Relaxed surfaces of Ca2ZnSi2O7 (P-421m)

Miller indices refer to the conventional cell with roughly a = 7.8 Å, c = 5.0 Å. A slab's termination, or an adsorbate's site, needn't be the most stable one. Unless it was free, the lattice is the bulk crystal's, which may come from another functional.

A (101) slab (12 Ca, 42 O, 12 Si and 6 Zn atoms), relaxed in r2SCAN with the first 30 atoms held:
72
Lattice="7.8086 0 0 0 9.2679 0 0 0 28.8615" pbc="T T F"
O 6.703 2.337 11.716
O 5.01 6.992 11.749
Ca 6.497 8.916 11.997
Ca 2.593 7.818 12.658
O 1.105 0.474 12.907
O 2.799 5.129 12.94
O 7.166 4.752 12.982
Si 6.708 3.193 13.064
O 4.547 0.277 13.231
Zn 3.904 2.088 13.379
O 5.35 3.222 13.96
Ca 5.216 5.608 14.071
O 0 2.581 14.151
O 6.362 8.015 14.209
Si 1.101 1.338 14.25
Si 5.005 8.816 14.611
O 2.458 2.139 14.653
O 3.904 7.573 14.711
Ca 1.312 4.547 14.79
O 1.446 6.932 14.901
Zn 0 8.066 15.482
O 0.643 0.61 15.63
Si 2.804 6.961 15.797
O 6.703 5.025 15.922
O 3.261 5.402 15.879
O 5.01 0.413 15.955
Ca 6.497 2.337 16.203
Ca 2.593 1.239 16.864
O 1.105 3.163 17.113
O 2.799 7.818 17.146
O 6.613 8.999 7.475
Ca 6.759 6.881 7.919
Si 6.655 0.685 8.731
O 0.944 7.05 8.739
O 7.295 2.15 8.851
O 4.745 7.079 9.052
Zn 3.933 8.734 9.403
O 5.163 0.862 9.453
Ca 5.428 3.061 10.016
O 6.339 5.322 9.975
Si 0.976 7.982 10
O 7.534 9.11 9.959
O 2.29 8.934 10.269
O 3.846 4.964 10.448
Si 4.982 6.152 10.371
Ca 1.056 1.869 10.655
O 1.36 4.095 10.889
Zn 0.032 5.423 11.245
O 0.678 7.25 11.436
O 3.403 2.743 11.605
Si 2.817 4.278 11.564
Si 6.722 5.877 17.298
O 7.308 7.412 17.256
O 4.583 2.904 17.426
Zn 3.936 4.731 17.617
O 5.265 6.059 17.973
Ca 4.96 8.285 18.206
O 7.751 5.19 18.414
Si 1.078 4.002 18.49
O 6.195 1.22 18.592
Ca 1.523 7.094 18.845
O 3.63 1.045 18.902
Si 4.88 2.173 18.862
O 2.434 4.833 18.886
O 1.259 0.025 19.408
Zn 0.029 1.421 19.459
O 0.841 3.076 19.809
O 3.391 8.004 20.01
Si 2.751 0.202 20.131
O 4.849 3.105 20.122
Ca 2.854 3.274 20.942
O 2.708 1.155 21.386

A (211) slab (16 Ca, 56 O, 16 Si and 8 Zn atoms), relaxed in r2SCAN with the first 41 atoms held:
96
Lattice="9.2679 0 0 3.8904 11.4775 0 0 0 26.0954" pbc="T T F"
O 3.642 3.042 10.921
O 7.673 7.141 10.907
Ca 6.33 3.388 10.961
O 9.844 8.435 11.231
Si 7.329 0.316 11.4
Zn 9.869 1.967 11.432
Ca 9.639 5.78 11.433
Ca 4.74 9.611 11.411
O 2.756 5.607 11.456
Si 6.43 6.319 11.646
Si 2.785 4.027 11.842
O 7.429 9.677 11.753
Ca 4.12 0.568 11.922
O 8.058 1.639 12.004
O 1.735 0.558 12.097
O 10.494 3.655 12.121
O 7.231 5.101 12.367
O 5.566 7.3 12.563
O 10.418 11.165 12.669
Zn 10.469 9.247 12.862
O 3.013 8.701 13.233
O 5.504 2.41 13.351
O 3.397 4.074 13.387
Si 1.706 0.291 13.701
O 10.221 6.124 13.782
Ca 3.642 6.471 13.823
O 4.984 10.223 13.768
O 3.265 0.04 14.092
Ca 7.429 1.216 14.272
Si 4.64 3.398 14.262
Zn 7.18 5.05 14.293
O 9.335 8.689 14.317
Ca 6.95 8.862 14.294
Si 3.741 9.402 14.507
O 0.849 1.282 14.615
Si 9.364 7.109 14.703
Ca 1.432 3.651 14.784
O 5.369 4.721 14.865
O 8.314 3.64 14.958
O 7.806 6.738 14.983
O 4.542 8.183 15.228
O 10.157 3.911 7.421
O 3.289 9.442 7.601
O 5.657 7.885 7.84
O 9.789 6.772 8.003
Si 10.422 5.337 8.271
O 10.285 11.312 8.25
Ca 8.677 0.151 8.392
Si 4.508 8.814 8.448
O 8.027 2.384 8.495
Ca 7.425 6.861 8.463
O 5.403 2.55 8.609
Ca 3.24 2.874 8.718
Si 9.362 3.155 8.706
O 2.701 5.228 8.672
Ca 10.709 8.983 8.815
Si 5.529 0.991 8.942
Zn 7.034 10.42 8.929
O 5.219 10.183 9.129
O 3.933 0.58 9.165
O 8.257 8.968 9.237
O 1.129 2.173 9.479
O 9.299 4.685 9.474
O 3.791 8.115 9.779
Zn 3.84 6.212 9.924
O 5.693 5.613 10.366
O 6.062 0.993 10.561
O 12.141 10.821 10.552
Si 8.298 8.687 10.85
O 12.16 10.423 15.4
O 3.751 2.808 15.489
Zn 3.846 0.923 15.785
O 5.62 0.261 16.048
O 9.913 7.17 16.262
O 7.574 1.798 16.526
Si 8.234 3.29 16.542
Ca 10.303 9.647 16.635
O 2.488 5.298 16.814
O 7.606 9.142 16.946
O 2.554 0.189 17.076
Ca 9.292 0.254 17.118
O 9.767 2.921 17.071
Ca 5.015 4.325 17.259
Zn 4.464 7.823 17.32
Si 6.293 1.026 17.359
O 7.514 4.405 17.392
Si 11.025 6.649 17.385
Si 6.458 10.124 17.381
Ca 7.657 6.658 17.47
O 11.837 7.994 17.644
O 5.557 6.418 17.74
O 5.039 9.678 17.882
O 5.387 2.149 17.984
Zn 10.287 4.365 18.05
O 11.041 11.334 18.069
O 10.03 6.112 18.588

A (221) slab (20 Ca, 70 O, 20 Si and 10 Zn atoms), relaxed in r2SCAN with the first 48 atoms held:
120
Lattice="11.043 0 0 5.5215 11.4089 0 0 0 27.8697" pbc="T T F"
Si 4.317 7.112 11.739
Si 12.247 7.112 11.739
Zn 5.522 1.696 11.899
Zn 11.043 1.696 11.899
O 6.999 2.934 11.934
O 9.566 2.934 11.934
O 2.761 0.007 12.333
Ca 2.761 4.304 12.305
O 8.282 8.202 12.342
O 4.954 5.816 12.489
O 11.611 5.816 12.489
O 4.324 8.51 12.512
O 12.24 8.51 12.512
O 6.089 0.018 12.659
O 10.475 0.018 12.659
O 8.282 5.535 12.653
O 1.477 2.384 12.928
O 4.044 2.384 12.928
Si 2.761 1.402 13.112
Ca 6.427 9.6 13.115
Ca 10.137 9.6 13.115
Si 8.282 6.936 13.42
Ca 8.282 3.427 13.891
O 13.804 10.967 13.871
Si 6.726 0.071 14.155
Si 9.839 0.071 14.155
Zn 5.522 6.064 14.314
Zn 11.043 6.064 14.314
O 6.999 7.302 14.35
O 9.566 7.302 14.35
O 2.761 4.376 14.749
Ca 13.804 8.672 14.721
O 2.761 1.161 14.758
O 6.719 1.469 14.928
O 9.846 1.469 14.928
O 4.954 10.185 14.905
O 11.611 10.185 14.905
O 6.089 4.387 15.075
O 10.475 4.387 15.075
O 8.282 9.903 15.069
O 4.044 6.752 15.344
O 12.52 6.752 15.344
Ca 4.616 2.559 15.531
Ca 11.949 2.559 15.531
Si 13.804 5.77 15.528
Si 8.282 11.304 15.836
O 8.282 3.927 16.287
Ca 8.282 7.795 16.307
O 13.804 11.053 7.543
O 5.359 2.676 8.008
O 11.206 2.676 8.008
O 13.804 8.212 8.28
Si 13.804 9.786 8.546
Ca 6.59 0.955 8.578
Ca 9.975 0.955 8.578
O 2.761 2.314 8.795
Si 4.322 2.761 9.205
Si 12.243 2.761 9.205
Ca 13.804 6.04 9.172
O 12.495 10.173 9.552
O 15.113 10.173 9.552
Zn 5.336 8.855 9.797
Zn 11.229 8.855 9.797
O 8.282 3.945 9.882
O 4.263 4.171 10.026
O 12.302 4.171 10.026
O 8.282 6.904 10.049
Ca 2.761 0.107 10.101
O 0.79 1.403 10.138
O 4.731 1.403 10.138
O 8.282 1.266 10.219
O 4.962 7.069 10.237
O 11.602 7.069 10.237
O 7.028 9.391 10.397
O 9.537 9.391 10.397
Ca 6.518 5.172 10.678
Ca 10.046 5.172 10.678
Si 8.282 8.356 10.654
Si 8.282 2.734 10.928
O 13.804 6.612 11.452
Ca 13.804 10.604 11.487
Si 6.727 4.413 16.567
Si 9.838 4.413 16.567
O 1.464 0.307 16.714
O 4.058 0.307 16.714
Zn 5.615 10.389 16.774
Zn 10.95 10.389 16.774
Ca 8.282 1.565 17.068
O 2.761 5.511 17.167
O 6.076 3.137 17.36
O 10.489 3.137 17.36
O 6.716 5.755 17.426
O 9.848 5.755 17.426
O 6.07 8.652 17.388
O 10.494 8.652 17.388
O 12.543 11.012 17.672
O 15.064 11.012 17.672
O 2.761 2.861 17.766
O 13.804 8.531 17.853
Si 13.804 10.1 17.873
Ca 4.733 6.914 18.045
Ca 11.832 6.914 18.045
Si 2.761 4.343 18.371
O 8.282 8.388 18.545
Ca 2.761 0.456 18.767
Si 6.714 8.872 18.916
Si 9.851 8.872 18.916
Zn 5.623 3.877 19.074
Zn 10.942 3.877 19.074
O 4.069 4.824 19.205
O 12.496 4.824 19.205
O 8.282 1.939 19.319
O 6.715 10.387 19.352
O 9.85 10.387 19.352
Ca 8.282 6.361 19.629
O 6.204 7.587 19.745
O 10.36 7.587 19.745
Si 8.282 3.29 20.052
O 7.002 4.18 20.318
O 9.562 4.18 20.318

A (201) slab (16 Ca, 56 O, 16 Si and 8 Zn atoms), relaxed in r2SCAN with the first 40 atoms held:
96
Lattice="7.8086 0 0 0 12.6748 0 0 0 27.5494" pbc="T T F"
Si 6.708 6.397 11.573
Ca 6.497 2.698 11.743
Ca 5.216 9.009 11.722
O 3.904 11.075 11.673
O 0.643 0.879 11.776
O 5.01 0.801 12.147
O 1.446 10.533 12.066
Zn 3.904 5.459 12.237
Zn 0 11.796 12.237
O 1.105 3.779 12.327
O 5.35 6.722 12.408
Ca 2.593 1.882 12.731
O 4.547 3.701 12.698
O 0 6.18 12.801
Ca 1.312 8.246 12.752
Si 2.804 10.858 12.901
Si 1.101 5.041 13.307
O 2.458 5.929 13.421
O 3.261 9.415 13.495
O 6.703 9.073 13.661
O 2.799 12.114 13.889
O 6.362 2.583 14.128
O 7.166 11.772 14.054
Si 5.005 3.472 14.242
Si 6.708 10.329 14.649
O 3.904 2.332 14.748
Ca 5.216 0.266 14.797
Ca 6.497 6.63 14.818
O 0.643 4.811 14.851
O 1.446 1.791 15.141
O 5.01 4.733 15.223
Zn 0 3.053 15.312
Zn 3.904 9.391 15.312
O 1.105 7.711 15.402
O 5.35 10.654 15.484
Ca 2.593 5.814 15.806
O 4.547 7.633 15.774
Ca 1.312 12.179 15.828
O 0 10.112 15.877
Si 2.804 2.115 15.976
O 6.676 0.979 7.648
O 7.318 3.815 7.943
O 6.312 7.329 8.062
Si 6.709 2.374 8.365
O 3.764 7.208 8.415
Si 5.04 8.18 8.39
Ca 5.56 5.082 8.715
O 0.579 9.821 8.687
Ca 6.931 11.536 8.655
O 4.902 9.657 8.841
O 5.235 2.854 9.014
Zn 0.162 8.078 9.043
O 1.32 6.518 9.268
Zn 3.954 1.575 9.387
O 1.182 12.468 9.383
O 4.5 12.483 9.624
Ca 2.385 10.532 9.656
O 7.619 2.149 9.8
Ca 1.062 4.281 9.756
Si 2.806 6.868 9.78
Si 1.038 1.12 10.22
O 2.343 2.127 10.211
O 3.449 5.458 10.296
O 6.723 5.059 10.678
O 2.927 8.128 10.78
O 7.075 7.807 10.876
O 6.36 11.327 11.038
Si 4.997 12.206 11.141
Si 1.093 8.981 16.409
O 2.455 9.86 16.512
O 3.17 0.705 16.673
O 6.832 0.384 16.77
O 2.819 3.453 16.871
O 7.353 3.055 17.254
O 6.247 6.385 17.338
Si 4.943 7.392 17.329
O 3.715 6.363 17.749
Si 6.71 1.645 17.769
Ca 4.966 4.231 17.794
O 0.596 8.704 17.925
Ca 6.289 10.655 17.893
Zn 0.049 6.937 18.162
O 5.086 8.719 18.166
O 5.225 1.994 18.282
Zn 4.067 0.434 18.507
O 1.331 5.658 18.535
O 0.997 11.53 18.709
Ca 1.656 3.43 18.835
Ca 3.026 9.651 18.895
O 4.484 11.366 18.862
O 7.669 1.304 19.134
Si 1.136 0.332 19.16
Si 2.804 6.138 19.185
O 2.407 1.184 19.488
O 3.413 4.697 19.607
O 2.772 7.533 19.901

A (110) slab (16 Ca, 56 O, 16 Si and 8 Zn atoms), relaxed in r2SCAN with the first 32 atoms held:
96
Lattice="9.9838 0 0 0 11.043 0 0 0 26.063" pbc="T T F"
O 3.892 6.089 11.554
O 8.883 6.089 11.554
O 3.892 10.475 11.554
O 8.883 10.475 11.554
Si 0.33 2.761 11.827
O 3.724 2.761 11.834
Si 5.322 2.761 11.827
O 8.716 2.761 11.834
Ca 2.479 8.282 12.126
Ca 7.471 8.282 12.126
O 1.1 1.477 12.464
O 6.092 1.477 12.464
O 1.1 4.044 12.464
O 6.092 4.044 12.464
Zn 0 0 13.032
Zn 4.992 0 13.032
Zn 0 5.522 13.032
Zn 4.992 5.522 13.032
O 1.1 6.999 13.599
O 6.092 6.999 13.599
O 1.1 9.566 13.599
O 6.092 9.566 13.599
Ca 2.479 2.761 13.937
Ca 7.471 2.761 13.937
Si 0.33 8.282 14.236
O 3.724 8.282 14.229
Si 5.322 8.282 14.236
O 8.716 8.282 14.229
O 3.892 0.568 14.509
O 8.883 0.568 14.509
O 3.892 4.954 14.509
O 8.883 4.954 14.509
O 0.71 1.534 8.029
O 5.702 3.987 8.029
Zn 8.716 1.358 8.097
Zn 3.724 4.163 8.097
O 6.777 1.409 8.289
O 1.785 4.113 8.289
O 4.035 2.137 8.63
Si 5.612 2.486 8.648
Si 0.62 3.035 8.648
O 9.027 3.385 8.63
Ca 7.337 8.238 8.808
Ca 2.345 8.326 8.808
O 3.746 6.058 8.948
O 8.792 6.388 8.903
O 3.801 10.176 8.903
O 8.738 10.507 8.948
Ca 2.537 0.879 9.867
Ca 7.529 4.642 9.867
O 6.188 6.706 10.103
O 1.196 9.858 10.103
Si 4.591 6.647 10.199
Si 9.575 6.79 10.245
Si 4.583 9.775 10.245
Si 9.583 9.918 10.199
O 5.985 2.728 10.287
O 0.993 2.794 10.287
O 1.205 6.858 10.293
O 6.197 9.707 10.293
O 4.019 8.201 10.357
O 9.011 8.364 10.357
Ca 7.312 0.775 10.611
Ca 2.32 4.746 10.611
Ca 7.312 6.297 15.452
Ca 2.32 10.268 15.452
O 4.019 2.679 15.706
O 9.011 2.842 15.706
O 1.205 1.336 15.77
Si 9.575 1.268 15.818
O 6.197 4.185 15.77
Si 4.583 4.254 15.818
O 5.985 8.249 15.776
O 0.993 8.315 15.776
Si 4.591 1.126 15.864
Si 9.583 4.396 15.864
O 6.188 1.185 15.96
O 1.196 4.337 15.96
Ca 2.537 6.401 16.196
Ca 7.529 10.164 16.196
O 3.746 0.536 17.115
O 8.738 4.985 17.115
O 8.792 0.867 17.16
O 3.801 4.655 17.16
Ca 7.337 2.717 17.255
Ca 2.345 2.805 17.255
O 4.035 7.658 17.433
Si 5.612 8.008 17.415
Si 0.62 8.557 17.415
O 9.027 8.906 17.433
O 6.777 6.93 17.774
O 1.785 9.634 17.774
Zn 8.716 6.88 17.966
O 0.71 7.056 18.034
O 5.702 9.509 18.034
Zn 3.724 9.685 17.966

A (100) slab (8 Ca, 28 O, 8 Si and 4 Zn atoms), relaxed in r2SCAN with the first 24 atoms held:
48
Lattice="4.9919 0 0 0 7.8086 0 0 0 31.9184" pbc="T T F"
O 1.1 7.166 12.561
Ca 2.479 5.216 12.696
O 1.268 2.799 12.902
Si 4.662 2.804 12.906
O 3.892 1.446 13.364
Zn 0 0 14.007
O 4.076 3.904 14.007
O 3.892 6.362 14.65
O 1.268 5.01 15.113
Si 4.662 5.005 15.108
Ca 2.479 2.593 15.319
O 1.1 0.643 15.453
O 3.892 4.547 16.465
Ca 2.513 6.497 16.6
Si 0.33 1.101 16.811
O 3.724 1.105 16.806
O 1.1 2.458 17.268
O 0.916 0 17.911
Zn 0 3.904 17.911
O 1.1 5.35 18.554
Si 0.33 6.708 19.012
O 3.724 6.703 19.017
Ca 2.513 1.312 19.223
O 3.892 3.261 19.358
O 0.208 0.026 7.852
Ca 2.083 7.074 8.652
O 0.323 2.606 8.842
Si 4.754 1.097 8.958
O 3.198 0.997 9.362
Zn 0.119 3.9 10.106
O 0.591 0.423 10.339
O 0.949 5.592 10.424
Si 0.225 6.863 11.204
O 3.651 6.681 11.407
Ca 2.502 1.177 11.53
O 3.935 3.332 11.544
Ca 2.49 5.081 20.388
O 1.057 7.236 20.375
O 1.341 2.776 20.511
Si 4.767 2.959 20.715
O 4.043 1.688 21.494
O 4.401 4.328 21.579
Zn 4.873 7.804 21.812
O 1.793 4.901 22.556
Si 0.238 5.002 22.96
O 4.669 6.51 23.077
Ca 2.909 3.17 23.266
O 4.784 3.93 24.067

A (301) slab (20 Ca, 70 O, 20 Si and 10 Zn atoms), relaxed in r2SCAN with the first 48 atoms held:
120
Lattice="7.8086 0 0 0 16.8892 0 0 0 27.0768" pbc="T T F"
O 5.35 3.894 11.428
Zn 3.904 2.621 11.489
Ca 1.312 5.456 11.488
Si 5.005 13.495 11.514
Ca 6.497 16.706 11.506
O 6.362 12.601 11.564
O 1.105 0.986 11.883
O 0 3.433 11.912
O 2.799 9.465 11.901
O 0.643 14.923 11.869
O 3.261 6.74 12.006
O 7.166 9.16 12.126
O 6.703 6.435 12.231
O 3.904 12.467 12.219
O 5.01 14.914 12.249
O 4.547 0.977 12.262
Si 1.101 2.405 12.617
O 2.458 3.3 12.568
Ca 5.216 10.444 12.644
Zn 0 13.279 12.643
Ca 2.593 16.083 12.626
O 1.446 12.006 12.704
Si 6.708 7.849 12.973
Si 2.804 12.478 13.466
O 5.35 8.32 13.735
Si 5.005 1.032 13.822
Ca 6.497 4.243 13.814
Zn 3.904 7.048 13.797
Ca 1.312 9.882 13.796
O 6.362 0.138 13.872
O 0.643 2.46 14.177
O 1.105 5.413 14.191
O 0 7.86 14.22
O 2.799 13.892 14.209
O 3.261 11.167 14.314
O 7.166 13.586 14.434
O 3.904 0.004 14.527
O 6.703 10.861 14.539
O 5.01 2.451 14.557
O 4.547 5.403 14.57
Ca 2.593 3.62 14.934
Si 1.101 6.831 14.925
O 2.458 7.726 14.876
Zn 0 0.816 14.951
Ca 5.216 14.87 14.952
O 1.446 16.432 15.012
Si 6.708 12.275 15.281
Si 2.804 0.015 15.774
O 7.26 0.168 7.56
O 6.618 14.219 7.743
Ca 5.566 1.544 8.221
Si 6.644 15.704 8.225
O 1.439 2.899 8.298
O 5.178 16.321 8.77
Si 2.65 3.477 9.078
Ca 0.966 0.893 9.197
Ca 6.882 12.333 9.187
O 3.723 2.331 9.445
O 6.27 8.116 9.366
Zn 3.891 15.126 9.387
O 0.518 10.683 9.513
Si 5.021 9.022 9.579
O 7.051 4.671 9.701
O 2.895 4.872 9.729
O 1.167 13.391 9.717
O 7.545 15.736 9.686
O 3.755 8.077 9.837
O 4.878 10.555 9.779
O 4.535 13.491 9.961
O 2.282 15.864 10.046
O 6.737 1.914 10.062
Zn 0.088 9.039 10.211
Si 1.003 14.844 10.29
Ca 2.318 11.499 10.387
Ca 5.254 5.985 10.452
Si 6.715 3.444 10.638
O 1.274 7.578 10.638
Si 2.708 8.035 11.17
O 5.335 12.787 16
Ca 1.339 14.253 15.986
Zn 3.969 11.384 16.074
Si 4.881 5.503 16.157
Ca 6.522 8.606 16.186
O 2.808 1.49 16.411
O 6.189 4.522 16.395
O 0.573 6.858 16.473
O 1.023 9.834 16.565
O 7.786 12.293 16.572
O 3.663 4.539 16.749
O 4.948 6.97 16.72
O 3.166 15.636 16.705
O 7.278 1.21 16.829
O 4.724 9.821 16.829
O 6.719 15.398 16.847
O 2.473 12.182 17.049
Zn 0.016 5.172 17.067
Ca 4.937 2.474 17.184
Si 1.136 11.271 17.243
Ca 2.778 7.968 17.423
O 1.28 3.92 17.573
Si 6.641 16.818 17.606
O 5.176 0.361 18.108
Si 2.721 4.54 18.175
Ca 1.615 1.82 18.328
Ca 6.317 13.387 18.263
Si 4.873 9.892 18.469
O 2.59 6.028 18.647
Zn 4.026 15.725 18.551
O 6.149 8.873 18.765
O 3.344 3.218 18.871
O 0.867 11.33 18.869
O 0.896 14.22 18.906
O 3.404 9.685 19.045
O 5.479 11.356 18.958
O 7.649 16.726 18.978
O 4.437 14.038 19.15
Si 1.092 15.735 19.15
Zn 7.287 10.225 19.212
Ca 3.182 12.245 19.267
O 2.372 16.601 19.385
